Relaxed structures from a DFT study of In on Si's site at the stacking fault (4,1) on (0001) in SiC (P63mc); 4H polytype

They can include metastable forms, forms that only their symmetry keeps from distorting, and reference structures, such as a clean host or a free molecule. Many lattices were held, and may come from another functional. Learned potentials proposed many of the starting structures, and made any amorphous part.

A periodic cell with the fault and a point defect at one site (108 C, 1 In and 107 Si atoms, charge -1), relaxed in r2SCAN:
216
Lattice="9.2277 -5.3276 0 0 10.6552 0 0 0 22.6585" pbc="T T T"
Si 4.613 -2.664 0.004
Si 7.689 -2.664 0.002
Si 0 0 0.002
Si 3.075 0 0.002
Si 6.152 0 0.004
Si 1.538 2.663 0.002
Si 4.614 2.663 0.002
Si 7.69 2.663 0.004
Si 0 5.327 0.004
Si 3.076 5.327 0.004
Si 6.152 5.327 0.004
Si 1.538 7.991 0.002
C 4.614 -2.664 1.895
C 7.689 -2.664 1.894
C 0 -0.001 1.894
C 3.075 -0.001 1.894
C 6.151 -0.001 1.894
C 1.538 2.663 1.894
C 4.613 2.663 1.894
C 7.689 2.663 1.894
C 0 5.327 1.894
C 3.075 5.327 1.894
C 6.151 5.327 1.894
C 1.538 7.991 1.894
Si 1.538 -0.888 2.519
Si 4.613 -0.888 2.519
Si 7.69 -0.888 2.518
Si 0 1.775 2.519
Si 3.075 1.775 2.519
Si 6.151 1.775 2.518
Si 9.227 1.776 2.518
Si 1.538 4.439 2.519
Si 4.613 4.44 2.518
Si 7.689 4.439 2.519
Si 3.076 7.103 2.518
Si 6.151 7.102 2.518
C 1.538 -0.888 4.401
C 4.615 -0.889 4.402
C 7.691 -0.888 4.4
C 0 1.775 4.401
C 3.075 1.775 4.401
C 6.151 1.774 4.4
C 9.226 1.776 4.4
C 1.538 4.441 4.402
C 4.612 4.44 4.4
C 7.688 4.439 4.402
C 3.077 7.104 4.4
C 6.152 7.102 4.4
Si 7.69 -4.44 5.035
Si 3.076 -1.776 5.035
Si 6.155 -1.778 5.032
Si 1.538 0.887 5.037
Si 4.613 0.887 5.035
Si 7.69 0.887 5.037
Si 6.148 3.549 5.032
Si 0 3.551 5.035
Si 3.076 3.551 5.035
Si 1.538 6.219 5.032
Si 4.614 6.215 5.037
Si 0 8.879 5.035
C 3.077 -1.775 6.922
C 6.161 -1.781 6.915
C 1.538 0.888 6.925
C 4.613 0.886 6.922
C 7.69 0.888 6.926
C 6.143 3.546 6.915
C 0.002 3.552 6.922
C 3.074 3.552 6.922
C 9.227 3.553 6.922
C 1.538 6.225 6.915
C 4.614 6.215 6.926
C 7.69 6.213 6.922
Si 4.625 -0.895 7.54
Si 7.678 4.433 7.54
Si 1.538 4.452 7.54
Si 6.155 -3.555 7.554
Si 1.538 -0.887 7.557
Si 7.694 -0.89 7.554
Si 0.001 1.775 7.557
Si 3.075 1.775 7.557
Si 6.148 1.773 7.554
Si 4.61 4.437 7.554
Si 0 7.107 7.554
Si 3.076 7.107 7.554
C 1.538 -0.886 9.438
C 4.638 -0.902 9.404
C 7.698 -0.89 9.436
C 0.002 1.774 9.438
C 3.074 1.774 9.438
C 6.147 1.77 9.436
C 9.226 1.783 9.436
C 4.607 4.437 9.436
C 7.666 4.426 9.404
C 1.538 4.467 9.404
C 3.078 7.111 9.436
C 6.158 7.097 9.436
Si 4.624 -2.666 10.066
Si 7.697 -2.668 10.071
Si 3.108 -0.019 10.052
Si 6.159 -0.008 10.066
Si 1.538 2.7 10.053
Si 4.608 2.66 10.071
Si 7.68 2.661 10.066
Si 0.003 5.337 10.066
Si 3.073 5.337 10.066
Si 6.145 5.32 10.066
Si 9.196 5.309 10.052
Si 1.538 7.999 10.071
C 3.268 -0.111 11.875
C 1.538 2.884 11.876
C 9.037 5.217 11.875
C 7.699 -2.669 11.957
C 6.188 -0.011 11.955
C 9.22 0.036 11.955
C 7.663 2.638 11.955
C 4.606 2.659 11.957
C 6.117 5.316 11.955
C 3.085 5.364 11.955
C 1.539 8.001 11.957
C 4.642 7.966 11.955
Si 3.11 -1.793 12.568
Si 6.164 -1.783 12.578
In 1.538 0.887 12.585
Si 4.646 0.867 12.568
Si 7.69 0.887 12.578
Si 6.141 3.545 12.578
Si 9.195 3.534 12.568
Si 0.003 3.589 12.568
Si 3.074 3.589 12.568
Si 1.539 6.229 12.578
Si 4.614 6.215 12.578
Si 7.658 6.195 12.568
C 7.692 -4.44 14.472
C 3.077 -1.775 14.473
C 6.154 -1.777 14.474
C 4.613 0.887 14.473
C 7.691 0.888 14.474
C 0.002 3.551 14.472
C 3.075 3.551 14.472
C 6.152 3.551 14.474
C 1.539 6.217 14.474
C 4.615 6.215 14.474
C 0.001 8.881 14.472
C 1.539 0.888 14.715
Si 6.155 -3.554 15.099
Si 9.225 -3.55 15.141
Si 4.613 -0.887 15.1
Si 7.693 -0.889 15.099
Si 3.08 1.778 15.141
Si 6.15 1.774 15.099
Si 1.539 4.437 15.1
Si 4.612 4.438 15.099
Si 7.693 4.441 15.1
Si 0 7.106 15.099
Si 3.078 7.106 15.099
Si 1.539 9.763 15.141
C 6.15 -3.551 16.999
C 9.208 -3.54 17.035
C 4.613 -0.887 17.002
C 7.689 -0.886 16.999
C 3.097 1.787 17.035
C 6.155 1.776 16.999
C 1.539 4.437 17.002
C 4.616 4.441 16.999
C 7.692 4.44 17.002
C 0 7.101 16.999
C 3.077 7.101 16.999
C 1.539 9.743 17.035
Si 6.151 -1.775 17.623
Si 9.224 -1.772 17.636
Si 1.539 0.888 17.62
Si 4.62 0.889 17.637
Si 7.69 0.888 17.623
Si 9.226 3.546 17.636
Si 3.081 3.556 17.636
Si 6.154 3.552 17.624
Si 1.539 6.214 17.623
Si 4.615 6.215 17.623
Si 7.684 6.217 17.636
Si 3.079 8.873 17.636
C 3.081 -1.779 19.53
C 6.153 -1.777 19.522
C 1.538 0.888 19.523
C 4.618 0.885 19.531
C 7.69 0.887 19.521
C 9.223 3.549 19.53
C 0.001 3.556 19.53
C 3.076 3.556 19.53
C 6.15 3.55 19.522
C 1.538 6.217 19.522
C 4.614 6.215 19.521
C 7.686 6.212 19.53
Si 1.538 -0.888 20.142
Si 4.617 -0.89 20.148
Si 7.69 -0.887 20.145
Si 0 1.775 20.142
Si 3.076 1.775 20.142
Si 6.153 1.775 20.145
Si 1.538 4.442 20.148
Si 4.614 4.44 20.145
Si 7.687 4.438 20.147
Si -0.001 7.102 20.145
Si 3.077 7.102 20.145
Si 6.151 7.103 20.145
C 6.151 -3.552 22.033
C 1.538 -0.889 22.032
C 4.614 -0.889 22.035
C 7.689 -0.888 22.033
C -0.001 1.776 22.031
C 3.076 1.776 22.032
C 6.153 1.776 22.033
C 1.538 4.44 22.035
C 4.615 4.44 22.033
C 7.689 4.439 22.034
C 0 7.102 22.033
C 3.076 7.102 22.033

A periodic cell with the fault and a point defect at one site (108 C, 1 In and 107 Si atoms, charge -1), relaxed in r2SCAN:
216
Lattice="9.2277 -5.3276 0 0 10.6552 0 0 0 22.6585" pbc="T T T"
Si 4.613 -2.664 0.001
Si 7.689 -2.664 0.002
Si -0.001 0 0.003
Si 3.075 0 0.002
Si 6.151 0 -0.001
Si 1.537 2.663 0.002
Si 4.613 2.663 0.001
Si 7.689 2.664 0.002
Si -0.001 5.328 0.001
Si 3.075 5.327 -0.001
Si 6.151 5.327 0.002
Si 1.537 7.991 0.002
C 4.614 -2.664 1.89
C 7.689 -2.664 1.891
C -0.001 0 1.892
C 3.075 0 1.891
C 6.151 0 1.884
C 1.537 2.664 1.891
C 4.613 2.663 1.89
C 7.689 2.664 1.891
C -0.001 5.328 1.89
C 3.075 5.327 1.884
C 6.151 5.327 1.891
C 1.537 7.991 1.891
Si 6.151 -3.552 2.519
Si 1.537 -0.888 2.52
Si 4.616 -0.888 2.514
Si 7.687 -0.886 2.514
Si -0.001 1.776 2.52
Si 3.075 1.775 2.519
Si 6.151 1.773 2.514
Si 1.539 4.441 2.514
Si 4.611 4.44 2.514
Si 7.689 4.439 2.52
Si -0.001 7.104 2.519
Si 3.076 7.101 2.514
C 6.153 -3.552 4.4
C 1.54 -0.89 4.401
C 4.619 -0.888 4.392
C 7.687 -0.883 4.392
C 0 1.779 4.401
C 3.075 1.775 4.4
C 6.149 1.771 4.392
C 1.541 4.444 4.392
C 4.608 4.44 4.392
C 7.687 4.438 4.401
C 0 7.104 4.4
C 3.078 7.099 4.392
Si 7.69 -4.44 5.04
Si 3.087 -1.783 5.022
Si 6.155 -1.776 5.034
Si 1.537 0.887 5.04
Si 4.612 0.885 5.034
Si 7.688 0.891 5.034
Si 6.141 3.545 5.022
Si 0 3.565 5.022
Si 3.073 3.552 5.034
Si 1.539 6.218 5.034
Si 4.615 6.213 5.034
Si 0 8.88 5.04
C 7.693 -4.441 6.926
C 3.101 -1.79 6.892
C 6.16 -1.777 6.923
C 1.536 0.886 6.926
C 4.609 0.881 6.923
C 7.687 0.895 6.923
C 6.127 3.537 6.892
C 0 3.58 6.892
C 3.068 3.551 6.923
C 1.541 6.223 6.923
C 4.619 6.209 6.923
C 0 8.882 6.926
Si 1.571 -0.907 7.539
Si 0 1.813 7.539
Si 7.657 4.421 7.539
Si 6.159 -3.556 7.555
Si 4.621 -0.896 7.552
Si 7.693 -0.878 7.552
Si 3.07 1.772 7.556
Si 6.142 1.773 7.552
Si 1.535 4.45 7.552
Si 4.607 4.432 7.552
Si 0 7.111 7.555
Si 3.086 7.101 7.552
C 6.161 -3.557 9.441
C 1.729 -0.998 9.361
C 4.65 -0.899 9.44
C 7.681 -0.852 9.44
C 3.067 1.771 9.441
C 6.125 1.75 9.44
C 0 1.996 9.361
C 7.499 4.329 9.361
C 4.579 4.429 9.44
C 1.547 4.476 9.44
C 0 7.114 9.441
C 3.103 7.078 9.44
Si 4.625 -2.67 10.064
Si 7.692 -2.627 10.054
In 0 0 10.073
Si 3.107 -0.02 10.054
Si 6.152 0 10.065
Si 7.657 2.647 10.054
Si 1.536 2.701 10.054
Si 4.603 2.657 10.064
Si 0 5.341 10.064
Si 3.076 5.327 10.065
Si 6.121 5.307 10.054
Si 1.571 7.974 10.054
C 4.615 -2.665 11.959
C 7.69 -2.665 11.959
C 3.074 0 11.959
C 6.152 0 11.961
C 1.537 2.662 11.959
C 4.613 2.663 11.959
C 7.691 2.665 11.959
C 0 5.329 11.959
C 3.076 5.328 11.962
C 6.153 5.328 11.959
C 1.537 7.992 11.959
C 0 0 12.202
Si 7.688 -4.439 12.623
Si 3.074 -1.775 12.579
Si 6.154 -1.777 12.581
Si 1.54 0.889 12.623
Si 4.611 0.887 12.581
Si 7.69 0.891 12.581
Si 0 3.55 12.579
Si 3.074 3.55 12.581
Si 6.154 3.553 12.579
Si 1.537 6.218 12.581
Si 4.616 6.215 12.581
Si 0 8.877 12.623
C 7.669 -4.428 14.514
C 3.075 -1.776 14.476
C 6.148 -1.776 14.477
C 1.557 0.899 14.513
C 4.615 0.89 14.477
C 7.69 0.885 14.477
C 0 3.55 14.476
C 3.078 3.552 14.477
C 6.152 3.552 14.476
C 1.537 6.213 14.477
C 4.612 6.218 14.477
C 0 8.856 14.514
Si 6.143 -3.547 15.119
Si 1.538 -0.888 15.112
Si 4.612 -0.886 15.102
Si 7.688 -0.89 15.101
Si 0 1.776 15.112
Si 3.084 1.781 15.119
Si 6.154 1.776 15.102
Si 1.539 4.437 15.102
Si 4.615 4.442 15.102
Si 7.69 4.439 15.112
Si 0 7.093 15.119
Si 3.073 7.103 15.102
C 6.144 -3.548 17.011
C 1.538 -0.889 17.007
C 4.612 -0.886 17
C 7.688 -0.89 17
C -0.001 1.777 17.007
C 3.082 1.78 17.011
C 6.153 1.776 17
C 1.538 4.438 17
C 4.614 4.441 17
C 7.688 4.439 17.007
C -0.001 7.095 17.012
C 3.073 7.103 17
Si 7.687 -4.439 17.628
Si 3.075 -1.776 17.627
Si 6.149 -1.774 17.629
Si 1.539 0.889 17.628
Si 4.616 0.889 17.629
Si 7.689 0.885 17.629
Si -0.001 3.551 17.627
Si 3.077 3.553 17.629
Si 6.151 3.552 17.627
Si 1.538 6.212 17.629
Si 4.611 6.216 17.629
Si -0.001 8.877 17.628
C 7.688 -4.44 19.522
C 3.076 -1.777 19.521
C 6.151 -1.775 19.522
C 1.538 0.888 19.522
C 4.614 0.887 19.522
C 7.688 0.887 19.522
C -0.001 3.552 19.521
C 3.075 3.553 19.522
C 6.15 3.551 19.521
C 1.538 6.215 19.522
C 4.612 6.215 19.522
C -0.001 8.879 19.522
Si 6.151 -3.552 20.143
Si 1.537 -0.888 20.143
Si 4.613 -0.888 20.144
Si 7.689 -0.888 20.144
Si -0.001 1.776 20.143
Si 3.075 1.776 20.143
Si 6.151 1.776 20.144
Si 9.227 1.775 20.143
Si 1.537 4.439 20.144
Si 4.613 4.439 20.144
Si 7.689 4.439 20.143
Si 3.075 7.103 20.144
C 6.151 -3.552 22.028
C 1.537 -0.888 22.029
C 4.612 -0.888 22.028
C 7.689 -0.889 22.028
C -0.001 1.776 22.029
C 3.075 1.776 22.028
C 6.151 1.776 22.028
C 1.537 4.439 22.028
C 4.614 4.439 22.028
C 7.689 4.439 22.029
C -0.001 7.103 22.028
C 3.075 7.104 22.028

A periodic cell with the fault and a point defect at one site (108 C, 1 In and 107 Si atoms, charge -1), relaxed in r2SCAN:
216
Lattice="9.2277 -5.3276 0 0 10.6552 0 0 0 22.6585" pbc="T T T"
Si 7.688 -2.663 0.006
Si 0.001 -0.001 0.004
Si 3.077 -0.001 0.004
Si 6.153 -0.001 0.004
Si 9.226 0 0.005
Si 1.538 2.663 0.004
Si 4.615 2.663 0.004
Si 7.693 2.665 0.006
Si 3.077 5.327 0.004
Si 6.155 5.328 0.006
Si 1.539 7.988 0.006
Si 4.614 7.988 0.006
C 7.689 -2.663 1.899
C 0.001 -0.001 1.898
C 3.077 -0.001 1.899
C 6.153 -0.001 1.898
C 1.538 2.663 1.899
C 4.615 2.663 1.899
C 7.692 2.664 1.9
C -0.001 5.328 1.899
C 3.077 5.327 1.898
C 6.154 5.328 1.9
C 1.539 7.989 1.899
C 4.615 7.989 1.899
Si 6.153 -3.552 2.522
Si 1.539 -0.889 2.519
Si 4.615 -0.889 2.519
Si 7.69 -0.888 2.521
Si 0 1.775 2.519
Si 3.077 1.775 2.52
Si 6.153 1.775 2.519
Si 1.538 4.44 2.519
Si 4.615 4.439 2.519
Si 7.691 4.44 2.521
Si 0.001 7.103 2.522
Si 3.077 7.102 2.521
C 6.153 -3.552 4.406
C 1.538 -0.888 4.405
C 4.615 -0.888 4.405
C 7.691 -0.888 4.406
C 0.001 1.775 4.405
C 3.077 1.775 4.405
C 6.153 1.775 4.405
C 1.539 4.44 4.405
C 4.614 4.44 4.405
C 7.691 4.439 4.406
C 0.001 7.103 4.406
C 3.077 7.103 4.406
Si 7.69 -4.44 5.038
Si 3.077 -1.775 5.035
Si 6.153 -1.777 5.038
Si 1.539 0.887 5.037
Si 4.615 0.887 5.037
Si 7.691 0.888 5.038
Si 0.002 3.551 5.035
Si 3.077 3.551 5.037
Si 6.152 3.551 5.035
Si 1.539 6.215 5.038
Si 4.615 6.215 5.038
Si 0.001 8.879 5.038
C 7.69 -4.44 6.927
C 3.077 -1.774 6.922
C 6.153 -1.777 6.927
C 1.539 0.888 6.926
C 4.614 0.888 6.926
C 7.691 0.887 6.927
C 0.003 3.55 6.922
C 6.15 3.55 6.922
C 3.077 3.551 6.926
C 1.539 6.215 6.927
C 4.615 6.215 6.927
C 0 8.879 6.927
Si 6.153 -3.552 7.556
Si 1.539 -0.888 7.553
Si 4.614 -0.888 7.553
Si 7.694 -0.891 7.55
Si 0.001 1.775 7.553
Si 3.077 1.775 7.555
Si 6.152 1.775 7.553
Si 1.539 4.438 7.553
Si 4.614 4.438 7.553
Si 7.687 4.437 7.55
Si 0.001 7.103 7.556
Si 3.077 7.108 7.55
C 6.152 -3.552 9.439
C 1.538 -0.887 9.434
C 4.615 -0.887 9.434
C 7.699 -0.894 9.427
C 0.001 1.774 9.434
C 3.076 1.775 9.437
C 6.151 1.774 9.434
C 1.54 4.439 9.434
C 4.613 4.439 9.434
C 7.682 4.434 9.427
C 0.001 7.103 9.439
C 3.076 7.113 9.427
Si 4.615 -2.66 10.068
Si 7.694 -2.667 10.068
Si 3.076 0.001 10.072
Si 6.163 -0.007 10.054
Si 1.539 2.663 10.071
Si 4.613 2.663 10.071
Si 7.686 2.661 10.068
Si 0.005 5.325 10.068
Si 3.076 5.34 10.054
Si 6.148 5.325 10.068
Si 9.217 5.321 10.054
Si 1.538 7.995 10.068
C 6.176 -0.014 11.919
C 9.205 5.313 11.919
C 3.077 5.354 11.919
C 4.617 -2.657 11.951
C 7.696 -2.67 11.951
C 3.076 0.002 11.953
C 1.541 2.662 11.953
C 4.612 2.662 11.953
C 7.684 2.657 11.951
C 0.008 5.325 11.951
C 6.144 5.325 11.951
C 1.537 7.999 11.951
Si 3.077 -1.768 12.586
Si 6.162 -1.779 12.58
Si 1.507 0.869 12.567
Si 4.646 0.869 12.567
Si 7.697 0.88 12.58
Si 0.008 3.547 12.586
Si 6.145 3.547 12.586
Si 9.218 3.549 12.58
Si 3.076 3.587 12.567
Si 1.542 6.225 12.58
Si 4.611 6.225 12.58
Si 7.683 6.207 12.58
C 1.347 0.777 14.389
C 4.805 0.777 14.389
C 3.076 3.772 14.389
C 3.076 -1.764 14.472
C 6.181 -1.802 14.468
C 7.727 0.875 14.468
C 0.011 3.545 14.472
C 6.142 3.545 14.472
C 9.2 3.525 14.468
C 7.654 6.203 14.468
C 1.53 6.252 14.468
C 4.623 6.252 14.468
Si 6.152 -3.553 15.096
Si 9.197 -3.577 15.087
Si 4.651 -0.904 15.087
Si 7.703 -0.896 15.096
In 3.076 1.775 15.104
Si 6.184 1.751 15.087
Si 7.677 4.431 15.096
Si 1.544 4.478 15.087
Si 4.609 4.478 15.087
Si 0 7.103 15.096
Si 3.076 7.118 15.096
Si 1.502 9.751 15.087
C 6.152 -3.553 16.996
C 1.535 -0.885 16.995
C 4.617 -0.885 16.995
C 7.692 -0.89 16.996
C 0.002 1.771 16.995
C 6.151 1.771 16.995
C 1.543 4.44 16.995
C 4.61 4.44 16.995
C 7.688 4.437 16.996
C 0.001 7.103 16.996
C 3.076 7.105 16.996
C 3.076 1.775 17.234
Si 7.691 -4.44 17.621
Si 3.076 -1.77 17.617
Si 6.152 -1.776 17.621
Si 7.689 0.887 17.621
Si 0.006 3.548 17.617
Si 6.147 3.548 17.617
Si 1.539 6.214 17.621
Si 4.614 6.214 17.621
Si 0.001 8.879 17.621
Si 1.534 0.885 17.666
Si 4.618 0.885 17.666
Si 3.076 3.556 17.666
C 3.076 -1.773 19.522
C 6.155 -1.779 19.521
C 7.693 0.886 19.521
C 0.004 3.549 19.522
C 6.149 3.549 19.522
C 9.226 3.549 19.522
C 1.538 6.218 19.521
C 4.615 6.218 19.522
C 7.687 6.213 19.522
C 1.519 0.876 19.559
C 4.634 0.876 19.559
C 3.077 3.574 19.559
Si 6.152 -3.553 20.14
Si 7.693 -0.89 20.139
Si 3.077 1.775 20.14
Si 7.688 4.437 20.14
Si 0.001 7.103 20.14
Si 3.076 7.106 20.139
Si 9.222 -3.555 20.153
Si 4.619 -0.893 20.153
Si 6.158 1.773 20.153
Si 1.537 4.445 20.153
Si 4.616 4.445 20.153
Si 1.534 9.762 20.153
C 6.152 -3.553 22.033
C 9.224 -3.55 22.041
C 4.615 -0.894 22.041
C 7.69 -0.888 22.032
C 3.077 1.775 22.037
C 6.157 1.778 22.041
C 1.534 4.442 22.041
C 4.619 4.442 22.041
C 7.691 4.439 22.033
C 0.001 7.103 22.033
C 3.077 7.102 22.032
C 1.539 9.761 22.041

A periodic cell with the fault and a point defect at one site (108 C, 1 In and 107 Si atoms, charge -1), relaxed in r2SCAN:
216
Lattice="9.2277 -5.3276 0 0 10.6552 0 0 0 22.6585" pbc="T T T"
Si 0 0 -0.002
Si 3.076 0.001 0.002
Si 6.152 0 -0.002
Si 1.539 2.663 0.002
Si 4.613 2.663 0.002
Si 3.076 5.328 -0.002
C 7.686 -2.661 1.881
C 0.001 0 1.885
C 3.076 0 1.889
C 6.151 0 1.885
C 9.223 0.002 1.881
C 1.538 2.664 1.889
C 4.614 2.664 1.889
C 7.693 2.667 1.881
C 3.076 5.327 1.885
C 6.156 5.329 1.881
C 1.539 7.987 1.881
C 4.613 7.987 1.881
Si 6.152 -3.552 2.513
Si 9.222 -3.548 2.51
Si 4.614 -0.895 2.51
Si 7.687 -0.887 2.516
Si 3.076 1.776 2.532
Si 6.157 1.779 2.51
Si 1.532 4.443 2.51
Si 4.619 4.443 2.51
Si 7.692 4.441 2.516
Si 0 7.103 2.513
Si 3.076 7.101 2.516
Si 1.538 9.761 2.51
C 6.152 -3.552 4.393
C 9.214 -3.546 4.38
C 4.616 -0.902 4.38
C 7.688 -0.887 4.399
C 3.076 1.776 4.42
C 6.165 1.781 4.38
C 1.527 4.449 4.38
C 4.625 4.449 4.38
C 7.691 4.441 4.399
C 0 7.104 4.393
C 3.076 7.102 4.399
C 1.536 9.753 4.38
Si 3.076 -1.774 5.029
Si 6.154 -1.781 5.036
Si 1.507 0.87 5.02
Si 4.645 0.87 5.02
Si 7.695 0.889 5.036
Si 9.226 3.547 5.036
Si 0.002 3.551 5.029
Si 3.076 3.588 5.02
Si 6.15 3.551 5.029
Si 1.535 6.22 5.036
Si 4.617 6.22 5.036
Si 7.685 6.217 5.036
C 1.344 0.776 6.846
C 4.808 0.776 6.846
C 3.076 3.776 6.846
C 3.076 -1.767 6.923
C 6.176 -1.804 6.928
C 7.726 0.881 6.928
C 0.008 3.548 6.923
C 6.144 3.548 6.923
C 9.203 3.524 6.928
C 7.653 6.209 6.928
C 1.526 6.251 6.928
C 4.626 6.251 6.928
Si 9.197 -3.57 7.538
Si 4.645 -0.906 7.538
Si 7.699 -0.893 7.546
Si 6.183 1.758 7.538
Si 7.681 4.435 7.546
Si 1.538 4.476 7.538
Si 4.614 4.476 7.538
Si 3.076 7.114 7.546
Si 1.507 9.75 7.538
Si 6.152 -3.552 7.554
In 3.076 1.776 7.568
Si 0 7.104 7.554
C 6.152 -3.552 9.449
C 1.539 -0.887 9.443
C 4.613 -0.887 9.443
C 7.691 -0.888 9.442
C 0.001 1.777 9.443
C 6.15 1.777 9.443
C 1.538 4.438 9.442
C 4.614 4.438 9.443
C 7.689 4.439 9.442
C 0 7.104 9.449
C 3.076 7.105 9.442
C 3.076 1.776 9.693
Si 4.613 -2.661 10.066
Si 7.692 -2.664 10.066
Si 0.002 0.001 10.063
Si 3.076 -0.004 10.111
Si 6.15 0.001 10.063
Si 1.534 2.666 10.111
Si 4.617 2.666 10.111
Si 7.687 2.663 10.066
Si 0.002 5.326 10.066
Si 3.076 5.325 10.063
Si 6.15 5.326 10.066
Si 1.539 7.994 10.066
C 7.688 -2.661 11.963
C 0.001 0.001 11.96
C 3.076 -0.024 12.001
C 6.15 0.001 11.96
C 9.225 0 11.963
C 1.518 2.676 12.001
C 4.634 2.676 12.001
C 7.692 2.666 11.963
C 3.076 5.326 11.96
C 6.155 5.328 11.963
C 1.539 7.989 11.963
C 4.613 7.989 11.963
Si 7.692 -4.438 12.581
Si 6.149 -1.775 12.581
Si 9.218 -1.77 12.6
Si 1.538 0.888 12.593
Si 4.614 0.888 12.593
Si 7.688 0.89 12.581
Si 3.076 3.552 12.593
Si 6.161 3.557 12.6
Si 1.537 6.213 12.581
Si 4.615 6.213 12.581
Si 0.003 8.88 12.581
Si 3.076 8.869 12.6
C 7.691 -4.439 14.475
C 6.15 -1.775 14.475
C 9.22 -1.771 14.488
C 1.537 0.887 14.484
C 4.615 0.887 14.484
C 7.689 0.889 14.475
C 3.076 3.553 14.484
C 6.16 3.556 14.488
C 1.538 6.214 14.475
C 4.614 6.214 14.475
C 0.002 8.88 14.475
C 3.076 8.87 14.488
Si 6.152 -3.552 15.101
Si 9.227 -3.55 15.106
Si 4.613 -0.89 15.106
Si 7.685 -0.885 15.107
Si 3.076 1.776 15.106
Si 6.153 1.778 15.106
Si 1.536 4.44 15.106
Si 4.616 4.44 15.106
Si 7.694 4.442 15.107
Si 0 7.103 15.101
Si 3.076 7.098 15.107
Si 1.539 9.765 15.106
C 6.152 -3.552 16.996
C 1.539 -0.889 16.999
C 4.614 -0.889 16.999
C 7.687 -0.886 17
C 0 1.776 16.999
C 3.076 1.776 16.999
C 6.152 1.776 16.999
C 1.538 4.44 16.999
C 4.615 4.44 16.999
C 7.693 4.441 17
C 0 7.103 16.996
C 3.076 7.1 17
Si 7.69 -4.439 17.626
Si 6.151 -1.776 17.625
Si 1.538 0.888 17.626
Si 4.614 0.888 17.626
Si 7.69 0.889 17.626
Si -0.001 3.552 17.625
Si 3.076 3.552 17.626
Si 6.153 3.552 17.625
Si 1.538 6.215 17.626
Si 4.615 6.215 17.626
Si 0.001 8.879 17.626
Si 3.076 8.878 17.625
C 7.69 -4.439 19.516
C 3.076 -1.776 19.516
C 6.151 -1.776 19.515
C 1.538 0.888 19.517
C 4.614 0.888 19.517
C 7.69 0.889 19.516
C 0 3.552 19.516
C 3.076 3.552 19.517
C 6.153 3.552 19.516
C 1.538 6.215 19.516
C 4.615 6.215 19.516
C 0.001 8.879 19.516
Si 6.152 -3.552 20.14
Si 1.539 -0.888 20.142
Si 4.614 -0.888 20.142
Si 7.689 -0.888 20.139
Si 0 1.776 20.142
Si 3.076 1.776 20.142
Si 6.152 1.776 20.142
Si 1.538 4.439 20.142
Si 4.614 4.439 20.142
Si 7.691 4.44 20.14
Si 0 7.103 20.14
Si 3.076 7.103 20.14
C 6.152 -3.552 22.021
C 1.538 -0.888 22.024
C 4.613 -0.888 22.024
C 7.689 -0.888 22.02
C 0 1.776 22.024
C 3.076 1.776 22.024
C 6.152 1.776 22.024
C 1.537 4.439 22.024
C 4.614 4.439 22.024
C 7.691 4.44 22.021
C 0 7.103 22.021
C 3.076 7.102 22.021
Si 7.688 -2.663 22.655
Si 9.226 0 22.655
Si 7.691 2.665 22.655
Si 6.154 5.328 22.655
Si 1.538 7.989 22.655
Si 4.613 7.989 22.655
